Relaxed structures: Cmcm CaPtO3(010) on Pnma GeSe(100)

3 cells of CaPtO3(010) on 4 of GeSe(100), with [001] along [010]; the film is strained by +2.9% and −3.0% in the plane and +0.0% along its normal. The learned potential PET-MAD placed the film on the substrate, for up to three pairs of terminations. DFT then relaxed up to 6 Å on each side of the interface, with the rest of the substrate held and the rest of the film rigid, and the same atoms of each slab alone.

The interface (30 Ca, 40 Ge, 90 O, 30 Pt and 40 Se atoms), relaxed in r2SCAN+rVV10:
230
Lattice="7.5709 0 0 0 9.1422 0 0 0 64.8" pbc="T T F"
Ge 2.833 2.819 6.896
Ge 6.619 2.819 6.896
Ge 2.833 7.391 6.896
Ge 6.619 7.391 6.896
Se 0.943 4.536 7.108
Se 4.729 4.536 7.108
Se 0.943 9.107 7.108
Se 4.729 9.107 7.108
Se 2.837 2.262 9.369
Se 6.622 2.262 9.369
Se 2.837 6.833 9.369
Se 6.622 6.833 9.369
Ge 0.944 0.552 9.585
Ge 4.729 0.552 9.585
Ge 0.944 5.123 9.585
Ge 4.729 5.123 9.585
Ge 2.839 4.04 12.412
Ge 6.625 4.04 12.412
Ge 2.839 8.611 12.412
Ge 6.625 8.611 12.412
Se 0.946 2.337 12.68
Se 4.732 2.337 12.68
Se 0.946 6.908 12.68
Se 4.732 6.908 12.68
Se 2.839 0.052 14.909
Se 6.625 0.052 14.909
Se 2.839 4.623 14.909
Se 6.625 4.623 14.909
Ge 0.946 1.754 15.177
Ge 4.732 1.754 15.177
Ge 0.946 6.325 15.177
Ge 4.732 6.325 15.177
Ge 2.839 2.817 17.864
Ge 6.625 2.817 17.864
Ge 2.839 7.388 17.864
Ge 6.625 7.388 17.864
Se 0.946 4.519 18.132
Se 4.732 4.519 18.132
Se 0.946 9.091 18.132
Se 4.732 9.091 18.132
Se 2.839 2.234 20.361
Se 6.625 2.234 20.361
Se 2.839 6.805 20.361
Se 6.625 6.805 20.361
Ge 0.946 0.531 20.629
Ge 4.732 0.531 20.629
Ge 0.946 5.103 20.629
Ge 4.732 5.103 20.629
Ge 2.839 4.04 23.317
Ge 6.625 4.04 23.317
Ge 2.839 8.611 23.317
Ge 6.625 8.611 23.317
Se 0.946 2.337 23.584
Se 4.732 2.337 23.584
Se 0.946 6.908 23.584
Se 4.732 6.908 23.584
Se 2.839 0.052 25.813
Se 6.625 0.052 25.813
Se 2.839 4.623 25.813
Se 6.625 4.623 25.813
Ge 0.946 1.754 26.081
Ge 4.732 1.754 26.081
Ge 0.946 6.325 26.081
Ge 4.732 6.325 26.081
Ge 6.727 7.505 28.739
Ge 2.76 7.596 28.71
Se 4.787 0.101 28.985
Ge 2.822 2.766 29.032
Se 4.757 4.481 29.039
Se 0.926 0.035 29.124
Ge 6.744 2.739 29.174
Se 0.984 4.536 29.204
Se 2.804 6.942 31.241
Ge 4.75 5.202 31.334
Se 6.61 6.85 31.283
Ge 4.872 0.63 31.365
Se 2.829 2.146 31.494
Se 6.609 2.351 31.696
Ge 0.94 5.164 31.661
Ge 7.541 0.244 33.633
Ca 3.513 0.645 33.899
Ca 3.999 3.675 33.85
Ca 4.069 6.778 33.903
O 6.099 0.68 34.746
O 1.436 0.693 34.787
O 1.756 3.743 34.799
O 6.111 3.741 34.834
O 1.774 6.774 34.787
O 6.143 6.783 34.843
O 3.876 2.138 35.403
O 3.93 5.229 35.392
O 3.882 8.316 35.43
Pt 1.93 2.235 36.106
Pt 5.809 2.225 36.105
Pt 2.006 5.255 36.078
Pt 5.852 5.252 36.113
Pt 1.939 8.275 36.113
Pt 5.809 8.285 36.128
O 0.086 2.234 36.878
O 0.145 5.264 36.87
O 0.092 8.297 36.883
O 2.258 0.682 37.422
O 5.455 0.686 37.419
O 2.344 3.704 37.391
O 5.472 3.706 37.406
O 2.349 6.813 37.393
O 5.479 6.807 37.424
Ca 3.883 2.197 38.536
Ca 3.902 5.257 38.534
Ca 3.886 8.318 38.546
Ca 0.095 0.693 38.584
Ca 0.114 3.743 38.582
Ca 0.115 6.778 38.588
O 1.658 2.208 39.708
O 6.128 2.216 39.71
O 1.658 5.256 39.708
O 6.128 5.263 39.71
O 1.658 8.303 39.708
O 6.128 8.311 39.71
O 3.894 0.687 40.245
O 3.894 3.735 40.245
O 3.894 6.782 40.245
Pt 2 0.689 41.013
Pt 5.786 0.688 41.013
Pt 2 3.737 41.013
Pt 5.786 3.735 41.013
Pt 2 6.784 41.013
Pt 5.786 6.783 41.013
O 0.108 0.694 41.782
O 0.108 3.741 41.782
O 0.108 6.789 41.782
O 2.339 2.218 42.318
O 5.442 2.207 42.316
O 2.339 5.266 42.318
O 5.442 5.254 42.316
O 2.339 8.313 42.318
O 5.442 8.301 42.316
Ca 3.89 0.688 43.459
Ca 0.107 2.216 43.493
Ca 3.89 3.735 43.459
Ca 0.107 5.264 43.493
Ca 3.89 6.783 43.459
Ca 0.107 8.311 43.493
O 1.658 0.684 44.633
O 6.128 0.692 44.635
O 1.658 3.732 44.633
O 6.128 3.74 44.635
O 1.658 6.779 44.633
O 6.128 6.787 44.635
O 3.894 2.211 45.17
O 3.894 5.258 45.17
O 3.894 8.306 45.17
Pt 2 2.213 45.938
Pt 5.786 2.212 45.937
Pt 2 5.26 45.938
Pt 5.786 5.259 45.937
Pt 2 8.308 45.938
Pt 5.786 8.306 45.937
O 0.108 2.217 46.706
O 0.108 5.265 46.706
O 0.108 8.312 46.706
O 2.339 0.695 47.242
O 5.442 0.683 47.241
O 2.339 3.742 47.242
O 5.442 3.73 47.241
O 2.339 6.789 47.242
O 5.442 6.778 47.241
Ca 0.107 0.693 48.418
Ca 3.89 2.212 48.383
Ca 0.107 3.74 48.418
Ca 3.89 5.259 48.383
Ca 0.107 6.787 48.418
Ca 3.89 8.306 48.383
O 1.658 2.208 49.558
O 6.128 2.216 49.559
O 1.658 5.256 49.558
O 6.128 5.263 49.559
O 1.658 8.303 49.558
O 6.128 8.311 49.559
O 3.894 0.687 50.094
O 3.894 3.735 50.094
O 3.894 6.782 50.094
Pt 2 0.689 50.862
Pt 5.786 0.688 50.862
Pt 2 3.737 50.862
Pt 5.786 3.735 50.862
Pt 2 6.784 50.862
Pt 5.786 6.783 50.862
O 0.108 0.694 51.631
O 0.108 3.741 51.631
O 0.108 6.789 51.631
O 2.339 2.218 52.167
O 5.442 2.207 52.166
O 2.339 5.266 52.167
O 5.442 5.254 52.166
O 2.339 8.313 52.167
O 5.442 8.301 52.166
Ca 3.891 0.688 53.307
Ca 3.891 3.735 53.307
Ca 3.891 6.783 53.307
Ca 0.106 2.216 53.357
Ca 0.106 5.264 53.357
Ca 0.106 8.311 53.357
O 1.718 0.691 54.471
O 6.066 0.69 54.47
O 1.718 3.739 54.471
O 6.066 3.738 54.47
O 1.718 6.786 54.471
O 6.066 6.785 54.47
O 3.894 2.211 55.039
O 3.894 5.259 55.039
O 3.894 8.306 55.039
Pt 2.055 2.215 55.792
Pt 5.731 2.214 55.791
Pt 2.055 5.263 55.792
Pt 5.731 5.261 55.791
Pt 2.055 8.31 55.792
Pt 5.731 8.309 55.791
O 0.107 2.211 56.419
O 0.107 5.258 56.419
O 0.107 8.306 56.419
O 2.25 0.692 57.11
O 5.531 0.69 57.108
O 2.25 3.74 57.11
O 5.531 3.738 57.108
O 2.25 6.787 57.11
O 5.531 6.785 57.108
Ca 0.106 0.688 57.864
Ca 0.106 3.736 57.864
Ca 0.106 6.783 57.864

The strained slab of Cmcm CaPtO3(010) alone (30 Ca, 90 O and 30 Pt atoms), relaxed in r2SCAN+rVV10:
150
Lattice="7.5709 0 0 0 9.1422 0 0 0 38.4" pbc="T T F"
Ca 3.9 0.682 7.318
Ca 3.9 3.73 7.318
Ca 3.9 6.777 7.318
O 1.741 0.682 8.042
O 6.059 0.683 8.042
O 1.741 3.73 8.042
O 6.059 3.731 8.042
O 1.741 6.777 8.042
O 6.059 6.778 8.042
O 3.9 2.206 8.744
O 3.9 5.254 8.744
O 3.9 8.301 8.744
Pt 1.953 2.206 9.362
Pt 5.847 2.207 9.362
Pt 1.953 5.254 9.362
Pt 5.847 5.254 9.362
Pt 1.953 8.301 9.362
Pt 5.847 8.302 9.362
O 0.114 2.208 10.114
O 0.114 5.255 10.114
O 0.114 8.302 10.114
O 2.289 0.682 10.677
O 5.511 0.683 10.677
O 2.289 3.73 10.677
O 5.511 3.731 10.677
O 2.289 6.777 10.677
O 5.511 6.778 10.677
Ca 0.114 0.684 11.845
Ca 3.9 2.207 11.801
Ca 0.114 3.731 11.845
Ca 3.9 5.255 11.801
Ca 0.114 6.779 11.845
Ca 3.9 8.302 11.801
O 1.665 2.204 12.971
O 6.135 2.212 12.973
O 1.665 5.251 12.971
O 6.135 5.259 12.973
O 1.665 8.298 12.971
O 6.135 8.306 12.973
O 3.901 0.683 13.508
O 3.901 3.73 13.508
O 3.901 6.777 13.508
Pt 2.007 0.685 14.275
Pt 5.793 0.683 14.275
Pt 2.007 3.732 14.275
Pt 5.793 3.731 14.275
Pt 2.007 6.78 14.275
Pt 5.793 6.778 14.275
O 0.115 0.689 15.044
O 0.115 3.737 15.044
O 0.115 6.784 15.044
O 2.346 2.214 15.58
O 5.449 2.202 15.579
O 5.449 5.249 15.579
O 2.346 5.261 15.58
O 2.346 8.309 15.58
O 5.449 8.297 15.579
Ca 3.898 0.683 16.721
Ca 3.898 3.731 16.721
Ca 3.898 6.778 16.721
Ca 0.114 2.212 16.756
Ca 0.114 5.259 16.756
Ca 0.114 8.306 16.756
O 1.665 0.68 17.896
O 6.135 0.688 17.897
O 1.665 3.727 17.896
O 6.135 3.735 17.897
O 1.665 6.775 17.896
O 6.135 6.783 17.897
O 3.901 2.206 18.432
O 3.901 5.254 18.432
O 3.901 8.301 18.432
Pt 2.007 2.208 19.2
Pt 5.793 2.207 19.2
Pt 2.007 5.256 19.2
Pt 5.793 5.254 19.2
Pt 2.007 8.303 19.2
Pt 5.793 8.302 19.2
O 0.115 2.213 19.969
O 0.115 5.26 19.969
O 0.115 8.308 19.969
O 2.346 0.69 20.505
O 5.449 0.678 20.503
O 2.346 3.737 20.505
O 5.449 3.726 20.503
O 2.346 6.785 20.505
O 5.449 6.773 20.503
Ca 3.898 2.207 21.646
Ca 3.898 5.254 21.646
Ca 3.898 8.302 21.646
Ca 0.114 0.688 21.68
Ca 0.114 3.735 21.68
Ca 0.114 6.783 21.68
O 1.665 2.204 22.82
O 6.135 2.212 22.822
O 1.665 5.251 22.82
O 6.135 5.259 22.822
O 1.665 8.298 22.82
O 6.135 8.306 22.822
O 3.901 0.683 23.357
O 3.901 3.73 23.357
O 3.901 6.777 23.357
Pt 2.007 0.685 24.125
Pt 5.793 0.683 24.125
Pt 2.007 3.732 24.125
Pt 5.793 3.731 24.125
Pt 2.007 6.78 24.125
Pt 5.793 6.778 24.125
O 0.115 0.689 24.893
O 0.115 3.737 24.893
O 0.115 6.784 24.893
O 2.346 2.214 25.43
O 5.449 2.202 25.428
O 5.449 5.249 25.428
O 2.346 5.261 25.43
O 2.346 8.309 25.43
O 5.449 8.297 25.428
Ca 3.898 0.683 26.569
Ca 0.113 2.212 26.62
Ca 3.898 3.731 26.569
Ca 0.113 5.259 26.62
Ca 3.898 6.778 26.569
Ca 0.113 8.307 26.62
O 1.726 0.687 27.733
O 6.073 0.686 27.732
O 1.726 3.734 27.733
O 6.073 3.733 27.732
O 1.726 6.782 27.733
O 6.073 6.78 27.732
O 3.901 2.207 28.302
O 3.901 5.254 28.302
O 3.901 8.302 28.302
Pt 2.062 2.211 29.054
Pt 5.738 2.209 29.053
Pt 2.062 5.258 29.054
Pt 5.738 5.257 29.053
Pt 2.062 8.305 29.054
Pt 5.738 8.304 29.053
O 0.114 2.206 29.681
O 0.114 5.254 29.681
O 0.114 8.301 29.681
O 2.257 0.688 30.372
O 5.538 0.686 30.371
O 2.257 3.735 30.372
O 5.538 3.733 30.371
O 2.257 6.782 30.372
O 5.538 6.78 30.371
Ca 0.114 0.684 31.127
Ca 0.114 3.731 31.127
Ca 0.114 6.779 31.127

The interface (30 Ca, 40 Ge, 90 O, 30 Pt and 40 Se atoms), relaxed in r2SCAN+rVV10:
230
Lattice="7.5709 0 0 0 9.1422 0 0 0 64" pbc="T T F"
Ge 2.833 2.819 6.68
Ge 6.619 2.819 6.68
Ge 2.833 7.391 6.68
Ge 6.619 7.391 6.68
Se 0.943 4.536 6.891
Se 4.729 4.536 6.891
Se 0.943 9.107 6.891
Se 4.729 9.107 6.891
Se 2.837 2.262 9.152
Se 6.622 2.262 9.152
Se 2.837 6.833 9.152
Se 6.622 6.833 9.152
Ge 0.944 0.552 9.368
Ge 4.729 0.552 9.368
Ge 0.944 5.123 9.368
Ge 4.729 5.123 9.368
Ge 2.839 4.04 12.196
Ge 6.625 4.04 12.196
Ge 2.839 8.611 12.196
Ge 6.625 8.611 12.196
Se 0.946 2.337 12.464
Se 4.732 2.337 12.464
Se 0.946 6.908 12.464
Se 4.732 6.908 12.464
Se 2.839 0.052 14.692
Se 6.625 0.052 14.692
Se 2.839 4.623 14.692
Se 6.625 4.623 14.692
Ge 0.946 1.754 14.96
Ge 4.732 1.754 14.96
Ge 0.946 6.325 14.96
Ge 4.732 6.325 14.96
Ge 2.839 2.817 17.648
Ge 6.625 2.817 17.648
Ge 2.839 7.388 17.648
Ge 6.625 7.388 17.648
Se 0.946 4.519 17.916
Se 4.732 4.519 17.916
Se 0.946 9.091 17.916
Se 4.732 9.091 17.916
Se 2.839 2.234 20.144
Se 6.625 2.234 20.144
Se 2.839 6.805 20.144
Se 6.625 6.805 20.144
Ge 0.946 0.531 20.412
Ge 4.732 0.531 20.412
Ge 0.946 5.103 20.412
Ge 4.732 5.103 20.412
Ge 2.839 4.04 23.1
Ge 6.625 4.04 23.1
Ge 2.839 8.611 23.1
Ge 6.625 8.611 23.1
Se 0.946 2.337 23.368
Se 4.732 2.337 23.368
Se 0.946 6.908 23.368
Se 4.732 6.908 23.368
Se 2.839 0.052 25.596
Se 6.625 0.052 25.596
Se 2.839 4.623 25.596
Se 6.625 4.623 25.596
Ge 0.946 1.754 25.864
Ge 4.732 1.754 25.864
Ge 0.946 6.325 25.864
Ge 4.732 6.325 25.864
Ge 2.794 2.829 28.586
Ge 6.738 2.782 28.683
Ge 6.716 7.304 28.716
Ge 2.797 7.406 28.653
Se 4.762 4.49 28.786
Se 4.791 9.066 28.768
Se 0.974 4.532 29.024
Se 0.934 9.066 29.082
Ge 4.862 0.5 31.138
Se 2.865 2.134 31.102
Se 6.638 2.277 31.209
Ge 4.768 5.001 31.176
Se 6.592 6.741 31.24
Se 2.864 6.778 31.167
Ge 0.907 0.518 31.703
Ge 0.919 5.05 31.657
Ca 3.949 3.006 33.776
Ca 3.93 6.052 33.907
Ca 3.901 9.057 33.872
O 2.356 1.461 34.447
O 2.367 4.517 34.448
O 5.46 1.462 34.465
O 5.489 4.517 34.474
O 2.339 7.561 34.481
O 5.482 7.563 34.484
O 0.135 2.986 34.929
O 0.139 6.036 34.929
O 0.129 9.097 34.935
Pt 1.923 2.989 35.734
Pt 5.921 2.988 35.748
Pt 1.912 6.035 35.756
Pt 5.936 6.037 35.76
Pt 1.907 9.087 35.757
Pt 5.92 9.087 35.757
O 3.922 2.991 36.441
O 3.924 6.04 36.449
O 3.915 9.08 36.45
O 1.613 1.478 37.035
O 6.226 1.469 37.043
O 1.617 4.503 37.035
O 6.237 4.507 37.042
O 1.608 7.559 37.044
O 6.235 7.565 37.047
Ca 3.921 1.468 38.137
Ca 3.922 4.511 38.138
Ca 3.923 7.561 38.146
Ca 0.137 2.989 38.221
Ca 0.137 6.035 38.23
Ca 0.133 9.086 38.228
O 2.371 2.994 39.353
O 5.472 2.986 39.352
O 2.371 6.041 39.353
O 5.472 6.034 39.352
O 2.371 9.089 39.353
O 5.472 9.081 39.352
O 0.137 1.465 39.888
O 0.137 4.513 39.888
O 0.137 7.56 39.888
Pt 2.029 1.466 40.656
Pt 5.814 1.467 40.656
Pt 2.029 4.513 40.656
Pt 5.814 4.515 40.656
Pt 2.029 7.561 40.656
Pt 5.814 7.562 40.656
O 3.922 1.472 41.425
O 3.922 4.519 41.425
O 3.922 7.566 41.425
O 1.685 2.985 41.959
O 6.153 2.996 41.961
O 1.685 6.032 41.959
O 6.153 6.044 41.961
O 1.685 9.079 41.959
O 6.153 9.091 41.961
Ca 0.134 1.466 43.102
Ca 3.921 2.994 43.136
Ca 0.134 4.513 43.102
Ca 3.921 6.042 43.136
Ca 0.134 7.561 43.102
Ca 3.921 9.089 43.136
O 2.371 1.47 44.278
O 5.472 1.462 44.276
O 2.371 4.518 44.278
O 5.472 4.51 44.276
O 2.371 7.565 44.278
O 5.472 7.557 44.276
O 0.137 2.989 44.813
O 0.137 6.036 44.813
O 0.137 9.084 44.813
Pt 2.029 2.989 45.581
Pt 5.814 2.991 45.581
Pt 2.029 6.037 45.581
Pt 5.814 6.038 45.581
Pt 2.029 9.084 45.581
Pt 5.814 9.086 45.581
O 3.922 2.995 46.349
O 3.922 6.043 46.349
O 3.922 9.09 46.349
O 1.685 1.461 46.884
O 6.153 1.472 46.886
O 1.685 4.508 46.884
O 6.153 4.52 46.886
O 1.685 7.556 46.884
O 6.153 7.567 46.886
Ca 0.134 2.99 48.027
Ca 0.134 6.037 48.027
Ca 0.134 9.084 48.027
Ca 3.921 1.471 48.061
Ca 3.921 4.518 48.061
Ca 3.921 7.565 48.061
O 2.371 2.994 49.203
O 5.472 2.986 49.201
O 2.371 6.041 49.203
O 5.472 6.034 49.201
O 2.371 9.089 49.203
O 5.472 9.081 49.201
O 0.137 1.465 49.738
O 0.137 4.513 49.738
O 0.137 7.56 49.738
Pt 2.029 1.466 50.505
Pt 5.814 1.467 50.506
Pt 2.029 4.513 50.505
Pt 5.814 4.515 50.506
Pt 2.029 7.561 50.505
Pt 5.814 7.562 50.506
O 3.922 1.472 51.274
O 3.922 4.519 51.274
O 3.922 7.566 51.274
O 1.685 2.985 51.809
O 6.153 2.996 51.81
O 1.685 6.032 51.809
O 6.153 6.044 51.81
O 1.685 9.079 51.809
O 6.153 9.091 51.81
Ca 3.921 2.995 52.926
Ca 3.921 6.042 52.926
Ca 3.921 9.089 52.926
Ca 0.134 1.466 53.008
Ca 0.134 4.513 53.008
Ca 0.134 7.56 53.008
O 2.438 1.469 54.135
O 5.404 1.469 54.134
O 2.438 4.516 54.135
O 5.404 4.516 54.134
O 2.438 7.564 54.135
O 5.404 7.564 54.134
O 0.135 2.988 54.732
O 0.135 6.035 54.732
O 0.135 9.083 54.732
Pt 2.141 2.993 55.418
Pt 5.7 2.992 55.419
Pt 2.141 6.041 55.418
Pt 5.7 6.04 55.419
Pt 2.141 9.088 55.418
Pt 5.7 9.087 55.419
O 3.92 2.994 56.224
O 3.92 6.042 56.224
O 3.92 9.089 56.224
O 1.684 1.47 56.718
O 6.154 1.47 56.721
O 1.684 4.517 56.718
O 6.154 4.518 56.721
O 1.684 7.565 56.718
O 6.154 7.565 56.721
Ca 0.135 2.994 57.262
Ca 0.135 6.041 57.262
Ca 0.135 9.089 57.262

The strained slab of Cmcm CaPtO3(010) alone (30 Ca, 90 O and 30 Pt atoms), relaxed in r2SCAN+rVV10:
150
Lattice="7.5709 0 0 0 9.1422 0 0 0 38.4" pbc="T T F"
Ca 3.919 2.988 7.57
Ca 3.919 6.035 7.57
Ca 3.919 9.082 7.57
O 2.358 1.464 8.076
O 5.48 1.464 8.076
O 2.358 4.511 8.076
O 5.48 4.511 8.076
O 2.358 7.559 8.076
O 5.48 7.559 8.076
O 0.134 2.989 8.547
O 0.134 6.037 8.546
O 0.134 9.084 8.547
Pt 1.896 2.988 9.375
Pt 5.943 2.987 9.375
Pt 1.896 6.035 9.375
Pt 5.943 6.035 9.375
Pt 1.896 9.082 9.375
Pt 5.943 9.082 9.375
O 3.919 2.987 10.053
O 3.919 6.035 10.053
O 3.919 9.082 10.053
O 1.601 1.464 10.659
O 6.238 1.464 10.659
O 1.601 4.511 10.659
O 6.238 4.511 10.659
O 1.601 7.559 10.659
O 6.238 7.558 10.659
Ca 3.919 1.464 11.754
Ca 3.919 4.511 11.754
Ca 3.919 7.559 11.754
Ca 0.134 2.987 11.857
Ca 0.134 6.035 11.857
Ca 0.134 9.082 11.857
O 2.369 2.992 12.972
O 5.47 2.984 12.97
O 2.369 6.039 12.972
O 5.47 6.031 12.97
O 2.369 9.086 12.972
O 5.47 9.079 12.97
O 0.135 1.463 13.507
O 0.135 4.51 13.507
O 0.135 7.558 13.507
Pt 2.027 1.463 14.275
Pt 5.812 1.465 14.275
Pt 2.027 4.511 14.275
Pt 5.812 4.512 14.275
Pt 2.027 7.558 14.275
Pt 5.812 7.56 14.275
O 3.92 1.469 15.043
O 3.92 4.517 15.043
O 3.92 7.564 15.043
O 1.683 2.982 15.578
O 6.151 2.994 15.58
O 1.683 6.03 15.578
O 6.151 6.041 15.58
O 1.683 9.077 15.578
O 6.151 9.089 15.58
Ca 0.132 1.464 16.721
Ca 0.132 4.511 16.721
Ca 0.132 7.558 16.721
Ca 3.919 2.992 16.755
Ca 3.919 6.039 16.755
Ca 3.919 9.087 16.755
O 2.369 1.468 17.897
O 5.47 1.46 17.895
O 2.369 4.515 17.897
O 5.47 4.508 17.895
O 2.369 7.563 17.897
O 5.47 7.555 17.895
O 0.135 2.987 18.432
O 0.135 6.034 18.432
O 0.135 9.081 18.432
Pt 2.027 2.987 19.199
Pt 5.812 2.989 19.2
Pt 2.027 6.035 19.199
Pt 5.812 6.036 19.2
Pt 2.027 9.082 19.199
Pt 5.812 9.083 19.2
O 3.92 2.993 19.968
O 3.92 6.04 19.968
O 3.92 9.088 19.968
O 1.683 1.458 20.503
O 6.151 1.47 20.504
O 1.683 4.506 20.503
O 6.151 4.518 20.504
O 1.683 7.553 20.503
O 6.151 7.565 20.504
Ca 0.132 2.987 21.645
Ca 0.132 6.035 21.645
Ca 0.132 9.082 21.645
Ca 3.919 1.468 21.68
Ca 3.919 4.516 21.68
Ca 3.919 7.563 21.68
O 2.369 2.992 22.821
O 5.47 2.984 22.82
O 2.369 6.039 22.821
O 5.47 6.031 22.82
O 2.369 9.086 22.821
O 5.47 9.079 22.82
O 0.135 1.463 23.356
O 0.135 4.51 23.356
O 0.135 7.558 23.356
Pt 2.027 1.463 24.124
Pt 5.812 1.465 24.124
Pt 2.027 4.511 24.124
Pt 5.812 4.512 24.124
Pt 2.027 7.558 24.124
Pt 5.812 7.56 24.124
O 3.92 1.469 24.893
O 3.92 4.517 24.893
O 3.92 7.564 24.893
O 1.683 2.982 25.427
O 6.151 2.994 25.429
O 1.683 6.03 25.427
O 6.151 6.041 25.429
O 1.683 9.077 25.427
O 6.151 9.089 25.429
Ca 3.918 2.992 26.545
Ca 3.918 6.04 26.545
Ca 3.918 9.087 26.545
Ca 0.132 1.463 26.627
Ca 0.132 4.511 26.627
Ca 0.132 7.558 26.627
O 2.436 1.466 27.753
O 5.401 1.466 27.753
O 2.436 4.514 27.753
O 5.401 4.514 27.753
O 2.436 7.561 27.753
O 5.401 7.561 27.753
O 0.133 2.986 28.351
O 0.133 6.033 28.351
O 0.133 9.081 28.351
Pt 2.139 2.991 29.037
Pt 5.698 2.99 29.038
Pt 2.139 6.038 29.037
Pt 5.698 6.037 29.038
Pt 2.139 9.086 29.037
Pt 5.698 9.085 29.038
O 3.918 2.992 29.842
O 3.918 6.039 29.842
O 3.918 9.087 29.842
O 1.682 1.468 30.336
O 6.152 1.468 30.34
O 1.682 4.515 30.336
O 6.152 4.515 30.34
O 1.682 7.562 30.336
O 6.152 7.563 30.34
Ca 0.133 2.992 30.881
Ca 0.133 6.039 30.881
Ca 0.133 9.086 30.881
